Relaxed structures from a DFT study of a Ge vacancy near the interface of pseudomorphic Si0.75Ge0.25 on Si(001)

They can include metastable forms and reference structures, such as a clean host or a free molecule. Learned potentials proposed many of the starting structures, and made any amorphous part.

A periodic cell (Ge29Si210, charge +2), relaxed in HSE06:
239
Lattice="12.174 0 0 0 12.174 0 0 0 32.9198" pbc="T T T"
Si 7.917 0.596 0.684
Si 11.565 1.853 0.689
Si 3.038 3.026 0.711
Si 6.681 4.289 0.689
Ge 10.344 5.473 0.711
Si 1.831 6.683 0.706
Si 5.47 7.925 0.704
Ge 9.12 9.134 0.711
Ge 0.634 10.303 0.688
Si 4.272 11.563 0.714
Ge 0.015 0.021 2.084
Si 3.659 1.209 2.083
Ge 7.312 2.441 2.078
Si 10.971 3.631 2.103
Si 2.407 4.848 2.057
Si 6.11 6.113 2.056
Si 9.755 7.31 2.118
Si 1.236 8.475 2.111
Si 4.858 9.737 2.088
Si 8.47 10.977 2.089
Ge 4.25 5.496 3.435
Si 7.917 6.716 3.44
Si 1.864 0.6 3.471
Si 5.472 1.793 3.46
Si 9.165 3.027 3.473
Si 0.605 4.273 3.457
Si 11.585 7.891 3.477
Si 3.047 9.132 3.472
Si 6.668 10.353 3.466
Ge 10.308 11.567 3.496
Si 6.082 0.002 4.845
Si 3.621 7.315 4.847
Si 7.301 8.521 4.8
Si 10.977 9.707 4.832
Si 2.467 10.965 4.836
Si 9.72 1.243 4.893
Ge 1.211 2.431 4.867
Ge 4.871 3.625 4.872
Ge 8.536 4.878 4.85
Si 0.009 6.076 4.855
Si 7.887 0.639 6.221
Si 10.388 5.461 6.248
Si 1.826 6.681 6.224
Ge 5.494 7.876 6.219
Ge 9.145 9.087 6.218
Ge 0.616 10.354 6.24
Si 4.255 11.617 6.212
Si 11.534 1.824 6.268
Si 3.033 3.046 6.281
Si 6.71 4.252 6.26
Si 12.172 0.032 7.648
Si 3.646 1.233 7.633
Si 7.294 2.435 7.611
Si 10.961 3.649 7.636
Si 2.443 4.88 7.613
Si 6.099 6.036 7.645
Si 9.726 7.237 7.625
Si 1.21 8.477 7.606
Ge 4.887 9.784 7.6
Ge 8.545 10.992 7.634
Si 1.815 0.63 9.005
Si 5.477 1.851 8.979
Si 9.121 3.022 8.979
Si 0.624 4.271 8.982
Si 4.265 5.445 8.989
Si 7.933 6.639 9.002
Ge 11.536 7.897 9.031
Ge 3.01 9.148 9.004
Si 6.716 10.348 9.007
Si 10.399 11.585 9.051
Ge 6.115 0.021 10.373
Si 9.715 1.246 10.396
Si 1.257 2.495 10.374
Si 4.868 3.643 10.37
Si 8.5 4.792 10.384
Si 0.047 6.032 10.421
Ge 3.666 7.272 10.405
Ge 7.316 8.49 10.384
Si 10.954 9.76 10.431
Si 2.379 10.997 10.379
Si 7.954 0.59 11.789
Ge 11.583 1.864 11.771
Si 3.058 3.065 11.759
Si 6.677 4.248 11.752
Ge 10.352 5.41 11.793
Si 1.812 6.706 11.795
Si 5.497 7.867 11.8
Si 9.149 9.109 11.776
Si 0.599 10.388 11.763
Ge 4.225 11.58 11.766
Si 3.638 1.255 13.141
Si 7.369 2.451 13.091
Si 2.393 4.864 13.123
Si 1.226 8.56 13.131
Si 0.01 0.017 13.2
Si 6.066 6.045 13.156
Si 9.702 7.274 13.178
Ge 4.88 9.71 13.184
Si 8.544 10.931 13.16
Si 1.861 0.576 14.525
Ge 5.511 1.838 14.537
Si 9.12 3.09 14.517
Si 0.564 4.23 14.463
Si 4.223 5.469 14.531
Si 7.872 6.699 14.533
Ge 11.548 7.959 14.516
Si 10.357 11.546 14.52
Si 3.016 9.11 14.552
Si 6.735 10.351 14.551
Ge 9.758 1.236 15.883
Ge 1.19 2.413 15.886
Si 4.87 3.685 15.909
Si 8.538 4.903 15.887
Ge 12.148 6.051 15.893
Si 3.645 7.293 15.899
Si 7.305 8.525 15.909
Si 10.944 9.774 15.939
Si 2.438 10.939 15.907
Si 6.098 12.15 15.918
Si 7.88 0.617 17.291
Si 11.56 1.827 17.331
Si 3.065 3.069 17.28
Si 6.701 4.261 17.264
Si 10.318 5.468 17.31
Si 1.858 6.676 17.285
Si 5.475 7.915 17.262
Si 9.123 9.131 17.28
Si 0.611 10.357 17.278
Si 4.257 11.557 17.269
Si 3.646 1.214 18.623
Si 7.3 2.447 18.641
Si 6.097 6.097 18.626
Si 9.735 7.314 18.65
Si 1.209 8.515 18.626
Si 4.866 9.735 18.633
Si 8.524 10.96 18.639
Si 10.944 3.654 18.668
Si 2.435 4.864 18.655
Si 0.001 12.164 18.66
Si 1.829 0.611 20.005
Si 5.467 1.832 19.996
Si 9.12 3.042 20.019
Si 0.606 4.262 20.015
Si 4.275 5.477 20
Si 7.91 6.701 20.006
Si 11.568 7.911 20.002
Si 3.04 9.123 19.991
Si 6.69 10.353 19.995
Si 10.343 11.561 20.01
Si 6.082 0.002 21.357
Si 9.733 1.213 21.371
Si 1.216 2.433 21.368
Si 4.869 3.653 21.365
Si 8.516 4.874 21.369
Si 0.001 6.09 21.369
Si 3.654 7.305 21.358
Si 7.302 8.528 21.363
Si 10.955 9.735 21.366
Si 2.434 10.952 21.357
Si 7.906 0.606 22.725
Si 11.562 1.825 22.727
Si 3.041 3.046 22.726
Si 6.694 4.26 22.729
Si 10.347 5.479 22.726
Si 1.83 6.696 22.724
Si 5.478 7.916 22.722
Si 9.129 9.129 22.726
Si 0.608 10.348 22.723
Si 4.258 11.563 22.719
Si 12.172 -0.001 24.086
Si 3.649 1.216 24.081
Si 7.302 2.432 24.086
Si 10.955 3.652 24.086
Si 2.434 4.871 24.086
Si 6.085 6.089 24.084
Si 9.738 7.303 24.087
Si 1.218 8.523 24.084
Si 4.868 9.74 24.083
Si 8.518 10.955 24.087
Si 1.824 0.611 25.445
Si 5.475 1.822 25.444
Si 9.129 3.04 25.446
Si 0.608 4.263 25.446
Si 4.26 5.479 25.445
Si 7.913 6.692 25.446
Si 11.565 7.913 25.445
Si 3.043 9.133 25.444
Si 6.693 10.345 25.446
Si 10.346 11.565 25.447
Si 9.739 1.217 26.81
Si 1.217 2.437 26.807
Si 4.868 3.65 26.803
Si 8.518 4.864 26.807
Si 12.172 6.087 26.808
Si 3.651 7.306 26.802
Si 7.305 8.519 26.805
Si 10.956 9.739 26.806
Si 2.435 10.959 26.804
Si 6.084 12.172 26.806
Si 7.909 0.607 28.167
Si 11.567 1.829 28.169
Si 3.045 3.045 28.166
Si 6.691 4.255 28.167
Si 10.344 5.473 28.166
Si 1.827 6.698 28.165
Si 5.478 7.908 28.161
Si 9.13 9.131 28.166
Si 0.611 10.349 28.164
Si 4.259 11.566 28.169
Si 0.006 0.001 29.525
Si 3.653 1.221 29.531
Si 7.298 2.429 29.531
Si 10.956 3.652 29.535
Si 2.437 4.872 29.525
Si 6.077 6.081 29.524
Si 9.733 7.299 29.522
Si 1.221 8.524 29.525
Si 4.873 9.734 29.519
Si 8.521 10.958 29.529
Si 1.829 0.608 30.891
Si 5.475 1.826 30.901
Si 9.125 3.037 30.89
Si 0.617 4.263 30.888
Si 4.256 5.478 30.896
Si 7.902 6.694 30.879
Si 11.563 7.906 30.873
Si 3.055 9.123 30.885
Si 6.691 10.348 30.884
Si 10.353 11.572 30.882
Si 8.494 4.865 32.234
Si 0.02 6.097 32.242
Si 7.274 8.513 32.238
Si 10.954 9.733 32.217
Si 2.477 10.959 32.237
Si 9.744 1.216 32.256
Si 1.221 2.436 32.252
Si 4.856 3.652 32.264
Si 3.65 7.303 32.264
Si 6.088 12.168 32.256

A periodic cell (Ge29Si210, charge +1, net moment 1 μB), relaxed in HSE06:
239
Lattice="12.174 0 0 0 12.174 0 0 0 32.9198" pbc="T T T"
Si 7.913 0.59 0.693
Si 11.563 1.846 0.697
Si 3.035 3.019 0.721
Si 6.677 4.282 0.695
Ge 10.342 5.466 0.716
Si 1.829 6.675 0.713
Si 5.467 7.919 0.712
Ge 9.12 9.127 0.716
Ge 0.632 10.297 0.696
Si 4.27 11.556 0.724
Ge 0.011 0.013 2.094
Si 3.654 1.199 2.096
Ge 7.306 2.436 2.09
Si 10.967 3.623 2.111
Si 2.404 4.84 2.068
Si 6.105 6.104 2.064
Si 9.751 7.301 2.125
Si 1.233 8.466 2.119
Si 4.856 9.728 2.099
Si 8.47 10.969 2.096
Ge 4.246 5.486 3.45
Si 7.914 6.702 3.447
Si 1.858 0.585 3.488
Si 5.466 1.785 3.474
Si 9.162 3.017 3.484
Si 0.601 4.262 3.468
Si 11.581 7.879 3.485
Si 3.043 9.118 3.483
Si 6.671 10.34 3.474
Ge 10.306 11.554 3.509
Si 7.301 8.505 4.809
Si 10.972 9.689 4.844
Si 9.718 1.232 4.904
Ge 1.205 2.419 4.88
Ge 4.864 3.616 4.894
Ge 8.533 4.867 4.863
Si 0.001 6.062 4.867
Si 3.614 7.303 4.866
Si 2.456 10.943 4.853
Si 6.087 12.164 4.851
Si 7.888 0.627 6.235
Si 1.814 6.665 6.242
Ge 5.495 7.86 6.23
Ge 9.142 9.065 6.232
Si 4.258 11.599 6.21
Si 11.53 1.808 6.285
Si 3.021 3.036 6.302
Si 6.711 4.238 6.277
Si 10.384 5.444 6.266
Ge 0.606 10.321 6.266
Si 3.654 1.21 7.628
Si 7.307 2.425 7.632
Si 2.414 4.867 7.641
Si 9.722 7.218 7.647
Si 1.182 8.437 7.646
Ge 4.884 9.77 7.607
Ge 8.548 10.973 7.638
Si 12.171 0.009 7.657
Si 10.955 3.631 7.658
Si 6.099 6.024 7.662
Si 1.831 0.608 8.997
Si 5.478 1.839 8.981
Si 9.128 3.009 9.018
Si 0.602 4.245 9.031
Si 4.252 5.433 8.992
Si 7.932 6.617 9.028
Ge 3.003 9.128 9.007
Si 6.714 10.342 9.012
Ge 11.518 7.823 9.101
Si 10.393 11.568 9.059
Ge 6.129 0.021 10.382
Si 9.762 1.225 10.412
Si 1.252 2.436 10.367
Si 4.854 3.632 10.366
Si 8.505 4.789 10.422
Ge 3.644 7.254 10.411
Ge 7.309 8.485 10.389
Si 10.951 9.737 10.434
Si 2.382 10.976 10.377
Si 12.128 5.936 10.537
Si 3.049 3.037 11.744
Si 6.655 4.245 11.742
Si 7.971 0.617 11.791
Ge 11.607 1.884 11.82
Si 1.784 6.674 11.8
Si 5.482 7.865 11.801
Si 9.139 9.118 11.786
Si 0.609 10.352 11.765
Ge 4.229 11.576 11.761
Ge 10.273 5.229 12.041
Si 3.65 1.252 13.141
Si 7.387 2.483 13.096
Si 2.429 4.852 13.108
Si 1.228 8.534 13.13
Si 6.075 6.053 13.153
Si 9.675 7.283 13.173
Ge 4.881 9.713 13.185
Si 8.547 10.952 13.156
Si 0.029 12.158 13.16
Si 9.258 3.302 14.3
Si 1.862 0.568 14.505
Ge 5.528 1.858 14.518
Si 0.678 4.267 14.539
Si 4.239 5.478 14.535
Si 7.859 6.742 14.55
Ge 11.528 7.982 14.505
Si 3.014 9.113 14.548
Si 6.734 10.378 14.546
Si 10.368 11.589 14.501
Ge 9.775 1.366 15.759
Si 6.105 0.006 15.909
Ge 1.212 2.395 15.895
Si 4.879 3.691 15.906
Si 8.528 4.919 15.858
Ge 12.139 6.086 15.899
Si 3.647 7.303 15.896
Si 7.293 8.561 15.914
Si 10.939 9.81 15.927
Si 2.445 10.948 15.902
Si 7.926 0.68 17.219
Si 6.714 4.285 17.248
Si 11.544 1.85 17.299
Si 3.081 3.081 17.281
Si 10.301 5.486 17.295
Si 1.859 6.697 17.286
Si 5.47 7.937 17.264
Si 9.123 9.159 17.272
Si 0.609 10.376 17.268
Si 4.266 11.575 17.259
Si 12.166 0.015 18.64
Si 3.651 1.225 18.623
Si 7.307 2.464 18.619
Si 2.435 4.878 18.649
Si 6.098 6.111 18.616
Si 9.733 7.335 18.638
Si 1.209 8.538 18.623
Si 4.865 9.758 18.631
Si 8.533 11.013 18.6
Si 10.945 3.674 18.651
Si 1.823 0.63 19.991
Si 5.479 1.846 19.983
Si 9.121 3.058 20.004
Si 0.603 4.277 20.006
Si 4.277 5.494 19.992
Si 7.91 6.72 19.996
Si 11.565 7.928 19.995
Si 3.039 9.145 19.989
Si 6.703 10.385 19.97
Si 10.342 11.581 19.997
Si 6.085 0.019 21.349
Si 7.306 8.555 21.344
Si 9.734 1.231 21.361
Si 1.215 2.449 21.361
Si 4.872 3.666 21.354
Si 8.517 4.89 21.358
Si 0 6.105 21.362
Si 3.653 7.321 21.351
Si 10.952 9.754 21.356
Si 2.428 10.973 21.351
Si 7.908 0.619 22.719
Si 11.562 1.837 22.721
Si 3.044 3.058 22.717
Si 6.696 4.274 22.72
Si 10.346 5.491 22.72
Si 1.83 6.709 22.718
Si 5.481 7.935 22.709
Si 9.129 9.143 22.718
Si 0.605 10.363 22.717
Si 4.258 11.579 22.71
Si 12.17 0.011 24.083
Si 3.649 1.229 24.076
Si 7.302 2.444 24.081
Si 10.954 3.664 24.082
Si 2.434 4.882 24.08
Si 6.086 6.104 24.074
Si 9.736 7.315 24.081
Si 1.216 8.535 24.078
Si 4.866 9.754 24.076
Si 8.518 10.967 24.082
Si 1.824 0.619 25.441
Si 5.476 1.832 25.44
Si 9.129 3.049 25.443
Si 0.608 4.271 25.442
Si 4.262 5.489 25.438
Si 7.912 6.701 25.442
Si 11.564 7.921 25.441
Si 3.042 9.142 25.439
Si 6.692 10.354 25.442
Si 10.345 11.574 25.445
Si 6.082 0.005 26.804
Si 9.737 1.224 26.81
Si 1.216 2.444 26.805
Si 4.868 3.659 26.799
Si 8.516 4.872 26.805
Si 12.171 6.094 26.806
Si 3.649 7.313 26.799
Si 7.303 8.526 26.803
Si 10.954 9.746 26.805
Si 2.433 10.966 26.802
Si 7.907 0.61 28.167
Si 11.566 1.832 28.17
Si 3.045 3.049 28.165
Si 6.69 4.258 28.167
Si 10.344 5.476 28.166
Si 1.827 6.702 28.164
Si 5.477 7.912 28.16
Si 9.128 9.134 28.167
Si 0.61 10.353 28.164
Si 4.258 11.57 28.168
Si 0.004 0.003 29.527
Si 3.651 1.223 29.532
Si 7.295 2.432 29.533
Si 10.954 3.654 29.537
Si 2.435 4.875 29.526
Si 6.075 6.083 29.526
Si 9.73 7.301 29.523
Si 1.22 8.527 29.527
Si 4.87 9.736 29.52
Si 8.519 10.96 29.531
Si 1.828 0.607 30.895
Si 5.473 1.824 30.905
Si 9.122 3.036 30.893
Si 0.616 4.262 30.892
Si 4.253 5.476 30.901
Si 7.9 6.693 30.882
Si 11.563 7.905 30.875
Si 3.054 9.122 30.889
Si 6.689 10.347 30.889
Si 10.351 11.571 30.886
Si 8.49 4.862 32.239
Si 0.018 6.094 32.246
Si 7.271 8.511 32.243
Si 10.953 9.73 32.221
Si 2.475 10.956 32.243
Si 9.74 1.213 32.262
Si 1.218 2.433 32.258
Si 4.852 3.648 32.27
Si 3.648 7.3 32.27
Si 6.084 12.165 32.263

A periodic cell (Ge29Si210), relaxed in HSE06:
239
Lattice="12.174 0 0 0 12.174 0 0 0 32.9198" pbc="T T T"
Si 7.917 0.599 0.683
Si 11.565 1.857 0.692
Si 3.038 3.033 0.71
Si 6.679 4.29 0.687
Ge 10.342 5.477 0.715
Si 1.828 6.688 0.705
Si 5.468 7.928 0.7
Ge 9.12 9.137 0.712
Ge 0.631 10.309 0.689
Si 4.27 11.568 0.709
Ge 0.015 0.027 2.089
Si 3.659 1.214 2.078
Ge 7.312 2.443 2.078
Si 10.97 3.634 2.107
Si 2.404 4.854 2.057
Si 6.107 6.114 2.051
Si 9.751 7.312 2.122
Si 1.233 8.481 2.109
Si 4.857 9.74 2.079
Si 8.469 10.98 2.088
Ge 4.247 5.504 3.433
Si 7.909 6.716 3.439
Si 1.869 0.607 3.472
Si 5.471 1.792 3.456
Si 9.163 3.03 3.478
Si 0.606 4.277 3.46
Si 11.583 7.895 3.477
Si 3.046 9.141 3.464
Si 6.665 10.351 3.458
Ge 10.306 11.57 3.498
Si 3.623 7.331 4.842
Si 7.292 8.522 4.796
Si 10.975 9.709 4.83
Si 2.472 10.971 4.833
Si 6.078 12.169 4.839
Si 9.713 1.244 4.897
Ge 1.211 2.433 4.871
Ge 4.869 3.627 4.86
Ge 8.532 4.883 4.853
Si 0.013 6.081 4.858
Si 7.874 0.634 6.217
Si 10.388 5.468 6.248
Si 1.837 6.691 6.22
Ge 5.485 7.891 6.228
Ge 9.134 9.089 6.206
Ge 0.623 10.358 6.229
Si 4.261 11.612 6.221
Si 11.531 1.823 6.269
Si 3.043 3.044 6.277
Si 6.696 4.259 6.254
Si 12.171 0.022 7.64
Si 3.646 1.228 7.637
Si 7.267 2.434 7.594
Si 10.959 3.652 7.632
Si 2.467 4.886 7.598
Si 6.092 6.048 7.643
Si 9.726 7.254 7.614
Si 1.213 8.489 7.6
Ge 4.885 9.79 7.639
Ge 8.537 10.985 7.628
Si 9.089 3.012 8.942
Si 0.653 4.283 8.948
Si 1.812 0.636 8.997
Si 5.466 1.858 9
Si 4.274 5.442 9.009
Si 7.928 6.643 8.982
Ge 11.544 7.911 9.016
Ge 2.996 9.146 9.035
Si 6.726 10.359 9.041
Si 10.386 11.577 9.033
Si 9.74 1.243 10.343
Si 1.236 2.49 10.338
Si 8.504 4.805 10.334
Ge 6.138 0.048 10.412
Si 4.867 3.645 10.419
Si 0.023 6.038 10.369
Ge 3.643 7.255 10.438
Ge 7.328 8.479 10.4
Si 10.953 9.763 10.429
Si 2.365 11.011 10.395
Ge 11.459 2.2 11.721
Ge 10.448 5.099 11.723
Si 8.015 0.616 11.804
Si 3.002 3.088 11.771
Si 6.729 4.229 11.767
Si 1.753 6.695 11.806
Si 5.496 7.853 11.813
Si 9.19 9.025 11.803
Si 0.56 10.473 11.791
Ge 4.223 11.604 11.78
Si 12.138 0.207 13.138
Si 9.752 7.09 13.128
Si 1.184 8.585 13.129
Si 3.671 1.299 13.158
Si 7.595 2.517 13.158
Si 2.192 4.822 13.174
Si 6.035 6.011 13.169
Ge 4.879 9.714 13.186
Si 8.583 10.91 13.151
Si 1.843 0.634 14.511
Ge 5.618 1.886 14.509
Ge 0.146 4.144 14.55
Si 4.126 5.433 14.51
Si 7.888 6.649 14.522
Ge 11.531 7.893 14.532
Si 2.997 9.113 14.543
Si 6.753 10.356 14.541
Si 10.383 11.596 14.51
Si 9.513 3.219 14.563
Ge 9.76 1.252 15.923
Si 4.874 3.69 15.908
Si 8.562 4.889 15.93
Si 3.621 7.283 15.887
Si 7.32 8.507 15.879
Si 10.943 9.777 15.9
Si 2.416 10.963 15.876
Si 6.111 12.167 15.903
Ge 1.193 2.419 15.956
Si 12.137 6.077 15.968
Si 5.472 7.909 17.232
Si 4.252 11.571 17.238
Si 7.887 0.626 17.295
Si 3.075 3.066 17.292
Si 6.707 4.276 17.265
Si 10.329 5.525 17.343
Si 1.825 6.675 17.281
Si 9.123 9.147 17.264
Si 0.604 10.353 17.263
Si 11.571 1.791 17.381
Si 3.653 1.212 18.628
Si 7.288 2.453 18.645
Si 6.094 6.106 18.624
Si 1.213 8.521 18.625
Si 4.864 9.74 18.603
Si 8.516 10.966 18.637
Si 10.95 3.664 18.667
Si 2.444 4.872 18.658
Si 9.728 7.35 18.674
Si 0.003 12.135 18.689
Si 1.838 0.603 20.011
Si 5.468 1.83 20.003
Si 9.118 3.053 20.012
Si 0.611 4.266 20.014
Si 4.274 5.49 20.001
Si 7.899 6.72 20.011
Si 11.571 7.931 20.012
Si 3.044 9.133 19.981
Si 6.682 10.353 19.985
Si 10.335 11.551 20.022
Si 6.084 0.001 21.358
Si 9.732 1.22 21.365
Si 1.219 2.434 21.366
Si 4.867 3.659 21.362
Si 8.512 4.884 21.364
Si 0.002 6.097 21.366
Si 3.653 7.316 21.357
Si 7.29 8.539 21.369
Si 10.953 9.739 21.385
Si 2.445 10.952 21.364
Si 7.908 0.608 22.723
Si 11.562 1.829 22.722
Si 3.042 3.051 22.724
Si 6.692 4.266 22.726
Si 10.345 5.485 22.721
Si 1.829 6.706 22.722
Si 5.471 7.924 22.728
Si 9.121 9.132 22.733
Si 0.613 10.355 22.728
Si 4.263 11.567 22.726
Si 0 0.007 24.087
Si 3.651 1.223 24.082
Si 7.301 2.437 24.083
Si 10.954 3.657 24.081
Si 2.433 4.877 24.083
Si 6.082 6.093 24.084
Si 9.734 7.305 24.089
Si 1.217 8.528 24.087
Si 4.868 9.746 24.092
Si 8.519 10.961 24.09
Si 1.825 0.618 25.445
Si 5.476 1.829 25.444
Si 9.128 3.045 25.442
Si 0.606 4.268 25.443
Si 4.258 5.483 25.444
Si 7.909 6.695 25.447
Si 11.562 7.918 25.445
Si 3.041 9.138 25.448
Si 10.348 11.571 25.448
Si 6.694 10.351 25.45
Si 6.084 0.004 26.807
Si 9.739 1.223 26.809
Si 1.217 2.444 26.806
Si 4.868 3.655 26.803
Si 8.517 4.867 26.806
Si 12.17 6.092 26.807
Si 3.65 7.309 26.803
Si 7.305 8.523 26.806
Si 10.956 9.744 26.807
Si 2.433 10.966 26.806
Si 7.909 0.612 28.166
Si 11.566 1.835 28.169
Si 3.044 3.05 28.166
Si 6.691 4.259 28.167
Si 10.343 5.477 28.165
Si 1.825 6.702 28.164
Si 5.477 7.913 28.161
Si 9.13 9.135 28.167
Si 0.609 10.354 28.165
Si 4.257 11.571 28.169
Si 0.004 0.006 29.524
Si 3.651 1.226 29.53
Si 7.298 2.434 29.531
Si 10.955 3.657 29.535
Si 2.435 4.877 29.525
Si 6.077 6.086 29.524
Si 9.732 7.303 29.522
Si 1.22 8.528 29.525
Si 4.872 9.738 29.518
Si 8.521 10.963 29.528
Si 1.827 0.614 30.89
Si 5.474 1.83 30.899
Si 9.124 3.041 30.89
Si 0.615 4.268 30.889
Si 4.254 5.482 30.895
Si 7.901 6.698 30.879
Si 11.562 7.911 30.873
Si 3.053 9.128 30.884
Si 6.691 10.352 30.883
Si 10.352 11.576 30.882
Si 8.493 4.868 32.235
Si 0.017 6.101 32.243
Si 7.274 8.517 32.237
Si 10.953 9.738 32.217
Si 2.474 10.963 32.235
Si 6.087 -0.001 32.254
Si 9.745 1.22 32.257
Si 1.22 2.441 32.252
Si 4.855 3.656 32.262
Si 3.648 7.306 32.262

A periodic cell (Ge29Si210, net moment 2 μB), relaxed in HSE06:
239
Lattice="12.174 0 0 0 12.174 0 0 0 32.9198" pbc="T T T"
Si 7.915 0.599 0.686
Si 11.565 1.856 0.692
Si 3.038 3.031 0.712
Si 6.679 4.289 0.69
Ge 10.344 5.475 0.714
Si 1.831 6.685 0.708
Si 5.469 7.927 0.706
Ge 9.121 9.136 0.713
Ge 0.631 10.308 0.69
Si 4.27 11.566 0.715
Ge 0.014 0.027 2.09
Si 3.659 1.214 2.084
Ge 7.309 2.444 2.085
Si 10.97 3.633 2.109
Si 2.407 4.851 2.062
Si 6.107 6.112 2.057
Si 9.753 7.31 2.123
Si 1.233 8.478 2.111
Si 4.857 9.739 2.089
Si 8.47 10.98 2.09
Ge 4.249 5.498 3.444
Si 7.912 6.713 3.442
Si 1.865 0.607 3.475
Si 5.469 1.796 3.468
Si 9.164 3.03 3.482
Si 0.605 4.276 3.464
Si 11.584 7.893 3.48
Si 3.042 9.136 3.471
Si 6.669 10.354 3.465
Ge 10.305 11.57 3.502
Si 6.087 0.002 4.848
Si 7.295 8.519 4.797
Si 10.975 9.708 4.832
Si 2.468 10.97 4.835
Si 9.717 1.245 4.903
Ge 1.21 2.434 4.877
Ge 4.868 3.626 4.886
Ge 8.534 4.88 4.86
Si 0.008 6.077 4.864
Si 3.612 7.322 4.851
Si 7.884 0.643 6.234
Si 1.825 6.68 6.237
Ge 5.483 7.886 6.219
Ge 9.137 9.086 6.211
Ge 0.619 10.357 6.236
Si 4.261 11.615 6.213
Si 11.533 1.826 6.279
Si 3.03 3.048 6.298
Si 6.708 4.254 6.274
Si 10.386 5.464 6.258
Si 0.002 0.025 7.647
Si 3.655 1.224 7.635
Si 7.301 2.442 7.633
Si 10.959 3.651 7.649
Si 2.431 4.876 7.639
Si 6.082 6.05 7.641
Si 9.721 7.249 7.623
Si 1.203 8.485 7.606
Ge 4.885 9.789 7.62
Ge 8.546 10.984 7.631
Si 1.828 0.624 9
Si 5.474 1.859 8.997
Si 9.126 3.033 9.007
Si 0.613 4.263 9.014
Si 4.265 5.439 9.007
Si 7.912 6.653 8.984
Ge 11.539 7.896 9.03
Ge 3.003 9.139 9.018
Si 6.719 10.363 9.024
Si 10.392 11.585 9.042
Ge 6.136 0.045 10.401
Si 9.764 1.236 10.388
Si 1.244 2.449 10.369
Si 4.866 3.644 10.408
Si 8.494 4.846 10.365
Si 12.162 6.037 10.425
Ge 3.643 7.255 10.428
Ge 7.314 8.498 10.392
Si 10.954 9.762 10.424
Si 2.379 10.989 10.388
Si 7.994 0.647 11.8
Ge 11.586 1.887 11.812
Si 3.024 3.056 11.768
Si 6.705 4.258 11.761
Ge 10.312 5.396 11.829
Si 1.77 6.66 11.803
Si 5.487 7.864 11.806
Si 9.143 9.147 11.789
Si 0.605 10.352 11.779
Ge 4.231 11.588 11.772
Si 7.549 2.535 13.13
Si 2.244 4.801 13.149
Si 9.676 7.3 13.146
Si 1.21 8.518 13.137
Si 3.68 1.272 13.155
Si 6.03 6.035 13.165
Ge 4.88 9.713 13.189
Si 8.557 10.975 13.158
Si 0.04 12.171 13.162
Si 1.874 0.584 14.521
Ge 5.609 1.88 14.505
Si 9.487 3.233 14.455
Ge 0.192 4.13 14.453
Si 4.141 5.436 14.509
Si 7.864 6.697 14.528
Ge 11.527 7.919 14.536
Si 3.007 9.099 14.547
Si 6.745 10.366 14.545
Si 10.388 11.569 14.518
Si 6.113 -0.001 15.905
Ge 9.784 1.281 15.864
Ge 1.19 2.404 15.909
Si 4.879 3.688 15.898
Si 8.578 4.902 15.873
Si 12.119 6.056 15.91
Si 3.624 7.275 15.889
Si 7.301 8.527 15.899
Si 10.944 9.776 15.925
Si 2.44 10.94 15.896
Si 6.728 4.277 17.232
Si 1.806 6.661 17.249
Si 5.463 7.912 17.244
Si 7.913 0.638 17.262
Si 3.068 3.062 17.265
Si 10.332 5.512 17.312
Si 9.122 9.141 17.273
Si 0.61 10.356 17.271
Si 4.267 11.565 17.25
Si 11.573 1.801 17.352
Si 3.65 1.216 18.615
Si 7.303 2.456 18.62
Si 10.953 3.663 18.649
Si 2.436 4.867 18.634
Si 6.105 6.098 18.608
Si 1.208 8.508 18.611
Si 4.867 9.739 18.616
Si 8.526 10.977 18.623
Si 9.732 7.334 18.66
Si 0.004 12.148 18.676
Si 1.838 0.609 20.003
Si 5.475 1.834 19.981
Si 9.124 3.052 19.999
Si 0.611 4.264 20.002
Si 4.275 5.483 19.977
Si 7.905 6.711 20.002
Si 11.571 7.923 20.003
Si 3.039 9.126 19.975
Si 6.693 10.358 19.979
Si 10.34 11.556 20.013
Si 6.085 0.006 21.345
Si 4.869 3.658 21.347
Si 3.658 7.308 21.343
Si 9.734 1.221 21.358
Si 1.22 2.436 21.359
Si 8.517 4.879 21.358
Si 0.004 6.092 21.359
Si 7.3 8.537 21.356
Si 10.955 9.738 21.372
Si 2.439 10.95 21.352
Si 7.908 0.61 22.715
Si 11.564 1.829 22.717
Si 3.045 3.05 22.715
Si 6.692 4.264 22.716
Si 10.348 5.482 22.716
Si 1.833 6.701 22.713
Si 5.476 7.922 22.714
Si 9.127 9.13 22.725
Si 0.612 10.354 22.721
Si 4.263 11.566 22.712
Si 0 0.005 24.081
Si 3.652 1.22 24.073
Si 7.301 2.436 24.077
Si 10.956 3.656 24.078
Si 2.436 4.875 24.077
Si 6.085 6.092 24.075
Si 9.738 7.303 24.083
Si 1.221 8.525 24.078
Si 4.87 9.744 24.079
Si 8.52 10.96 24.081
Si 1.827 0.616 25.439
Si 5.476 1.826 25.437
Si 9.129 3.043 25.438
Si 0.609 4.267 25.439
Si 4.261 5.483 25.438
Si 7.912 6.694 25.441
Si 11.566 7.916 25.439
Si 3.044 9.137 25.44
Si 6.695 10.349 25.442
Si 10.347 11.569 25.442
Si 6.084 0.001 26.802
Si 9.739 1.221 26.806
Si 1.218 2.442 26.802
Si 4.869 3.654 26.798
Si 8.518 4.866 26.802
Si -0.001 6.09 26.803
Si 3.652 7.309 26.798
Si 7.306 8.522 26.801
Si 10.957 9.742 26.802
Si 2.435 10.964 26.8
Si 7.909 0.61 28.163
Si 11.567 1.833 28.166
Si 3.046 3.049 28.163
Si 6.691 4.257 28.164
Si 10.345 5.476 28.162
Si 1.828 6.701 28.161
Si 5.479 7.912 28.158
Si 9.131 9.133 28.164
Si 0.611 10.353 28.161
Si 4.258 11.569 28.166
Si 0.005 0.004 29.523
Si 3.652 1.224 29.529
Si 7.298 2.432 29.529
Si 10.956 3.655 29.533
Si 2.437 4.876 29.523
Si 6.078 6.084 29.522
Si 9.733 7.302 29.52
Si 1.221 8.527 29.523
Si 4.872 9.737 29.517
Si 8.521 10.961 29.526
Si 1.828 0.612 30.89
Si 5.474 1.828 30.899
Si 9.124 3.04 30.889
Si 0.617 4.267 30.887
Si 4.256 5.481 30.895
Si 7.902 6.697 30.879
Si 11.564 7.909 30.872
Si 3.055 9.127 30.885
Si 6.691 10.351 30.884
Si 10.352 11.575 30.881
Si 8.494 4.867 32.235
Si 0.02 6.099 32.243
Si 7.274 8.515 32.239
Si 10.954 9.736 32.216
Si 2.475 10.962 32.237
Si 9.743 1.219 32.257
Si 1.221 2.44 32.253
Si 4.856 3.655 32.263
Si 3.65 7.306 32.264
Si 6.086 12.171 32.256
